Relaxed structures: Fm-3m Au(111) on Fm-3m SrTe(100)

15 cells of Au(111) on 5 of SrTe(100), with [31-4] along [01-3]; the film is strained by +2.7% and −1.1% in the plane and −1.1% along its normal. The learned potential PET-MAD placed the film on the substrate, for up to three pairs of terminations. DFT then relaxed up to 6 Å on each side of the interface, with the rest of the substrate held and the rest of the film rigid, and the same atoms of each slab alone.

The interface (Au75Sr30Te30), relaxed in r2SCAN+rVV10:
135
Lattice="4.723 9.446 0 -9.446 4.723 0 0 0 43.2" pbc="T T F"
Te -9.442 4.727 7.103
Te -4.719 4.727 7.103
Te 0.004 4.727 7.103
Te -4.719 9.45 7.103
Te 0.004 9.45 7.103
Sr -2.355 2.364 7.23
Sr -7.078 7.087 7.23
Sr -2.355 7.087 7.23
Sr 2.368 7.087 7.23
Sr -2.355 11.81 7.23
Sr -9.439 4.728 10.445
Sr -4.716 4.728 10.445
Sr 0.007 4.728 10.445
Sr -4.716 9.45 10.445
Sr 0.007 9.45 10.445
Te -2.358 2.365 10.488
Te -7.081 7.089 10.488
Te -2.358 7.089 10.488
Te 2.365 7.089 10.488
Te -2.358 11.812 10.488
Te 0 0 13.795
Sr -2.361 2.361 13.795
Te -4.723 4.723 13.795
Te 0 4.723 13.795
Sr -7.085 7.085 13.795
Sr -2.361 7.085 13.795
Sr 2.361 7.085 13.795
Te -4.723 9.446 13.795
Te 0 9.446 13.795
Sr -2.362 11.808 13.795
Sr 0 0 17.135
Te -2.361 2.361 17.135
Sr -4.723 4.723 17.135
Sr 0 4.723 17.135
Te -7.085 7.085 17.135
Te -2.361 7.085 17.135
Te 2.361 7.085 17.135
Sr -4.723 9.446 17.135
Sr 0 9.446 17.135
Te -2.362 11.808 17.135
Sr -7.091 7.076 20.439
Sr -2.367 7.086 20.444
Sr -2.372 2.363 20.453
Te -4.732 4.716 20.468
Te -0.006 4.721 20.47
Sr 2.36 7.077 20.451
Te -4.727 9.444 20.465
Te -0.004 9.442 20.47
Te 4.713 9.443 20.472
Sr -2.37 11.803 20.472
Te -7.096 7.075 23.747
Sr -0.028 0.02 23.813
Te -2.395 2.358 23.798
Sr -4.743 4.719 23.811
Sr -0.01 4.707 23.814
Te -2.368 7.076 23.766
Te 2.366 7.066 23.797
Sr -4.727 9.432 23.806
Sr -0.005 9.41 23.808
Te -2.379 11.801 23.865
Au -3.287 2.969 26.534
Au -7.044 6.366 26.517
Au -2.33 7.962 26.51
Au -6.093 11.381 26.521
Au -0.427 2.291 26.62
Au -6.107 3.542 26.619
Au 0.502 7.359 26.623
Au -3.262 10.787 26.562
Au 1.436 4.496 26.708
Au -1.355 5.11 26.707
Au -4.211 5.762 26.725
Au 2.404 9.529 26.659
Au -5.153 8.56 26.751
Au -0.402 10.152 26.764
Au -4.233 13.633 26.777
Au -2.053 1.772 28.987
Au -0.152 3.954 29.025
Au -2.987 4.573 29.008
Au -5.874 5.237 28.969
Au -8.66 5.89 28.999
Au 1.735 6.177 28.998
Au -1.096 6.827 28.987
Au -3.9 7.417 29.028
Au -6.757 8.04 29.022
Au 3.615 8.352 29.016
Au 0.806 8.989 29.03
Au -2.086 9.617 28.972
Au -4.892 10.321 28.951
Au -0.136 11.863 28.995
Au -2.96 12.437 29.017
Au -0.803 0.599 31.318
Au 1.086 2.803 31.318
Au -1.747 3.433 31.318
Au -4.581 4.063 31.318
Au -7.415 4.692 31.318
Au 0.142 5.637 31.318
Au -2.692 6.267 31.318
Au -5.526 6.896 31.318
Au 2.031 7.841 31.318
Au -0.803 8.471 31.318
Au -3.636 9.101 31.318
Au -6.47 9.73 31.318
Au 1.087 10.675 31.318
Au -1.747 11.305 31.318
Au -4.581 11.934 31.318
Au -0.5 2.272 33.659
Au -3.334 2.901 33.659
Au -6.167 3.531 33.659
Au 1.389 4.476 33.659
Au -1.444 5.106 33.659
Au -4.278 5.735 33.659
Au -7.112 6.365 33.659
Au 3.279 6.68 33.659
Au 0.445 7.31 33.659
Au -2.389 7.939 33.659
Au -5.223 8.569 33.659
Au 2.334 9.514 33.659
Au -0.5 10.143 33.659
Au -3.334 10.773 33.659
Au -4.278 13.607 33.659
Au -2.083 1.746 36.054
Au -0.194 3.95 36.054
Au -3.027 4.58 36.054
Au -5.861 5.21 36.054
Au -8.695 5.839 36.054
Au 1.696 6.154 36.054
Au -1.138 6.784 36.054
Au -3.972 7.414 36.054
Au -6.806 8.043 36.054
Au 3.585 8.358 36.054
Au 0.751 8.988 36.054
Au -2.083 9.618 36.054
Au -4.916 10.247 36.054
Au -0.193 11.822 36.054
Au -3.027 12.451 36.054

The strained slab of Fm-3m Au(111) alone (Au75), relaxed in r2SCAN+rVV10:
75
Lattice="4.723 9.446 0 -9.446 4.723 0 0 0 23.04" pbc="T T F"
Au -0.456 2.286 6.829
Au -3.289 2.917 6.829
Au -6.123 3.545 6.829
Au 1.434 4.489 6.829
Au -1.4 5.12 6.829
Au -4.233 5.749 6.829
Au -7.068 6.378 6.829
Au 3.323 6.693 6.829
Au 0.49 7.324 6.829
Au -2.344 7.954 6.829
Au -5.178 8.582 6.829
Au 2.379 9.528 6.83
Au -0.455 10.158 6.829
Au -3.289 10.786 6.829
Au -4.234 13.619 6.83
Au -2.061 1.751 9.199
Au -0.172 3.955 9.2
Au -3.006 4.584 9.2
Au -5.84 5.214 9.199
Au -8.674 5.844 9.199
Au 1.717 6.158 9.199
Au -1.116 6.788 9.199
Au -3.95 7.417 9.199
Au -6.784 8.047 9.199
Au 3.607 8.362 9.199
Au 0.773 8.992 9.199
Au -2.061 9.622 9.2
Au -4.895 10.252 9.199
Au -0.172 11.826 9.199
Au -3.005 12.455 9.199
Au -0.823 0.589 11.521
Au 1.067 2.793 11.521
Au -1.767 3.423 11.521
Au -4.601 4.053 11.521
Au -7.435 4.682 11.521
Au 0.122 5.627 11.521
Au -2.712 6.257 11.521
Au -5.546 6.886 11.521
Au 2.011 7.831 11.521
Au -0.823 8.461 11.521
Au -3.656 9.09 11.521
Au -6.49 9.72 11.521
Au 1.067 10.665 11.521
Au -1.767 11.294 11.521
Au -4.601 11.924 11.521
Au -0.52 2.261 13.863
Au -3.353 2.891 13.863
Au -6.187 3.521 13.863
Au 1.369 4.465 13.863
Au -1.464 5.095 13.863
Au -4.298 5.725 13.863
Au -7.132 6.355 13.863
Au 3.259 6.67 13.863
Au 0.425 7.299 13.863
Au -2.409 7.929 13.863
Au -5.243 8.559 13.863
Au 2.314 9.503 13.863
Au -0.52 10.133 13.863
Au -3.354 10.763 13.863
Au -4.298 13.597 13.863
Au -2.103 1.736 16.258
Au -0.213 3.94 16.258
Au -3.047 4.57 16.258
Au -5.881 5.199 16.258
Au -8.715 5.829 16.258
Au 1.676 6.144 16.258
Au -1.158 6.774 16.258
Au -3.992 7.403 16.258
Au -6.826 8.033 16.258
Au 3.565 8.348 16.258
Au 0.731 8.978 16.258
Au -2.103 9.607 16.258
Au -4.936 10.237 16.258
Au -0.213 11.812 16.258
Au -3.047 12.441 16.258
